Relaxed structures from a DFT study of gaseous ICl; name: iodine monochloride

They can include metastable forms and fragments. An ion may have rearranged or come apart. Learned potentials proposed many of the starting structures.

The neutral form of ICl (1 Cl and 1 I atoms, singlet), relaxed in ωB97X-D3(BJ):
2
pbc="F F F"
I 0.1 -0.264 -1.117
Cl -0.1 0.264 1.117

The cation of ICl (1 Cl and 1 I atoms, charge +1, doublet), relaxed in ωB97X-D3(BJ):
2
pbc="F F F"
I 0.11 -0.27 -1.067
Cl -0.11 0.27 1.067

The anion of ICl (1 Cl and 1 I atoms, charge -1, doublet), relaxed in ωB97X-D3(BJ):
2
pbc="F F F"
I 0.181 -0.314 -1.375
Cl -0.181 0.314 1.375
